Relaxed structures: Cu(001) on NaTaO3(010) (orthorhombic perovskite structure)

The metal film is strained to fit the substrate, and the learned potential PET-MAD placed it. DFT then relaxed the substrate's upper half and the film's two nearest planes, with the rest of the film rigid.

The substrate's slab alone (16 Na, 48 O and 16 Ta atoms), relaxed in r2SCAN+rVV10:
80
Lattice="5.4348 5.5038 0 -5.4348 5.5038 0 0 0 33.7692" pbc="T T F"
Na -1.484 3.98 5.5
Na -1.484 9.484 5.5
O 0.295 2.871 5.948
O -3.243 5.152 5.887
O 2.192 5.152 5.887
O 0.295 8.375 5.948
Na -1.618 6.709 6.636
Na 3.817 6.709 6.636
Ta 1.242 4.029 6.962
Ta 1.242 9.533 6.962
O -2.585 2.97 7.484
O 2.85 2.97 7.484
O -0.201 5.275 7.498
O -0.201 10.779 7.498
O 1.143 3.884 9.1
O 1.143 9.388 9.1
O -3.809 6.637 9.267
O 1.625 6.637 9.267
Ta 0.058 0.085 9.435
Ta 0.058 5.589 9.435
Ta -2.64 2.81 9.454
Ta -2.64 8.314 9.454
O -1.131 1.579 9.598
O -1.131 7.083 9.598
O -1.525 4.309 9.819
O 3.91 4.309 9.819
O 2.32 2.685 11.369
Na -0.018 2.945 11.358
O -5.033 5.394 11.372
O 0.402 5.394 11.372
Na -2.691 5.666 11.366
Na 2.743 5.666 11.366
O 2.32 8.188 11.369
Na -0.018 8.449 11.358
O -1.141 1.59 13.015
O -1.576 4.342 13.015
O 3.858 4.342 13.015
O -1.141 7.094 13.015
Ta 0 0 13.304
Ta -2.717 2.752 13.304
Ta 2.717 2.752 13.304
Ta 0 5.504 13.304
O 1.137 3.908 13.577
O -3.856 6.663 13.618
O 1.579 6.663 13.616
O 1.137 9.412 13.579
Na 0.024 2.593 15.24
O -2.317 2.87 15.238
O -0.4 5.564 15.237
O 5.031 5.565 15.238
Na 0.025 8.096 15.24
O -2.317 8.375 15.236
Na -2.732 5.313 15.255
Na 2.7 5.312 15.253
O 1.193 3.951 16.782
O 1.192 9.456 16.784
O -3.859 6.682 17.005
O 1.58 6.683 17.007
Ta -5.361 5.448 17.153
Ta 0.078 5.449 17.153
Ta -2.665 8.172 17.172
Ta 2.769 8.177 17.176
O -1.103 1.615 17.343
O -1.103 7.117 17.331
O -1.572 4.371 17.51
O 3.862 4.367 17.511
O -2.929 2.993 19.115
O 2.506 2.98 19.11
O 0.147 5.279 19.119
O 0.141 10.779 19.122
Ta -1.461 4.224 19.642
Ta 3.973 4.211 19.643
Na 1.117 1.518 19.984
Na 1.18 6.986 20.015
O -2.41 5.387 20.647
O -0.523 3.084 20.711
O 3.026 5.367 20.664
O -0.511 8.574 20.694
Na -4.167 4.219 21.023
Na 1.275 4.2 21.08

The substrate's slab alone (16 Na, 48 O and 16 Ta atoms), relaxed in r2SCAN+rVV10:
80
Lattice="5.4348 5.5038 0 -5.4348 5.5038 0 0 0 33.7692" pbc="T T F"
Na -1.484 3.98 5.5
Na -1.484 9.484 5.5
O 0.295 2.871 5.948
O -3.243 5.152 5.887
O 2.192 5.152 5.887
O 0.295 8.375 5.948
Na -1.618 6.709 6.636
Na 3.817 6.709 6.636
Ta 1.242 4.029 6.962
Ta 1.242 9.533 6.962
O -2.585 2.97 7.484
O 2.85 2.97 7.484
O -0.201 5.275 7.498
O -0.201 10.779 7.498
O 1.143 3.884 9.1
O 1.143 9.388 9.1
O -3.809 6.637 9.267
O 1.625 6.637 9.267
Ta 0.058 0.085 9.435
Ta 0.058 5.589 9.435
Ta -2.64 2.81 9.454
Ta -2.64 8.314 9.454
O -1.131 1.579 9.598
O -1.131 7.083 9.598
O -1.525 4.309 9.819
O 3.91 4.309 9.819
O 2.32 2.685 11.369
Na -0.018 2.945 11.358
O -5.033 5.394 11.372
O 0.402 5.394 11.372
Na -2.691 5.666 11.366
Na 2.743 5.666 11.366
O 2.32 8.188 11.369
Na -0.018 8.449 11.358
O -1.141 1.59 13.015
O -1.576 4.342 13.015
O 3.858 4.342 13.015
O -1.141 7.094 13.015
Ta 0 0 13.304
Ta -2.717 2.752 13.304
Ta 2.717 2.752 13.304
Ta 0 5.504 13.304
O 1.136 3.907 13.576
O -3.855 6.663 13.619
O 1.58 6.663 13.619
O 1.136 9.411 13.576
Na 0.026 2.592 15.24
O -2.318 2.873 15.237
O -0.4 5.564 15.239
O 5.035 5.564 15.239
Na 0.026 8.096 15.24
O -2.318 8.377 15.237
Na -2.734 5.311 15.255
Na 2.701 5.311 15.255
O 1.189 3.949 16.792
O 1.189 9.453 16.792
O -3.852 6.68 17.01
O 1.583 6.68 17.01
Ta -5.359 5.447 17.156
Ta 0.076 5.447 17.156
Ta -2.66 8.173 17.174
Ta 2.775 8.173 17.174
O -1.093 1.623 17.334
O -1.094 7.126 17.334
O -1.579 4.377 17.511
O 3.856 4.377 17.511
O -2.918 2.98 19.11
O 2.517 2.98 19.11
O 0.124 5.295 19.126
O 0.124 10.799 19.126
Ta -1.483 4.235 19.648
Ta 3.952 4.235 19.648
Na 1.088 1.558 19.97
Na 1.088 7.062 19.97
O -0.531 3.116 20.726
O -2.435 5.391 20.659
O 2.999 5.391 20.659
O -0.531 8.62 20.726
Na -4.212 4.291 21.133
Na 1.223 4.291 21.133

The strained film alone (36 Cu atoms), relaxed in r2SCAN+rVV10:
36
Lattice="5.4348 5.5038 0 -5.4348 5.5038 0 0 0 33.7692" pbc="T T F"
Cu 0.795 2.671 23.501
Cu -1.016 4.505 23.501
Cu 2.607 4.505 23.501
Cu -2.828 6.34 23.501
Cu 0.795 6.34 23.501
Cu 4.418 6.34 23.501
Cu -1.016 8.174 23.5
Cu 2.607 8.174 23.5
Cu 0.795 10.009 23.5
Cu 0.795 0.836 25.177
Cu -1.016 2.671 25.177
Cu 2.607 2.671 25.177
Cu -2.828 4.505 25.177
Cu 0.795 4.505 25.177
Cu 4.418 4.505 25.177
Cu -1.016 6.34 25.177
Cu 2.607 6.34 25.177
Cu 0.795 8.174 25.177
Cu 0.796 2.671 26.915
Cu -1.016 4.505 26.915
Cu 2.608 4.505 26.915
Cu -2.827 6.34 26.915
Cu 0.796 6.34 26.915
Cu 4.419 6.34 26.915
Cu -1.016 8.175 26.915
Cu 2.607 8.175 26.915
Cu 0.796 10.009 26.915
Cu 0.796 0.836 28.695
Cu -1.016 2.671 28.695
Cu 2.608 2.671 28.695
Cu -2.827 4.505 28.695
Cu 0.796 4.505 28.695
Cu 4.419 4.505 28.695
Cu -1.016 6.34 28.695
Cu 2.607 6.34 28.695
Cu 0.796 8.175 28.695
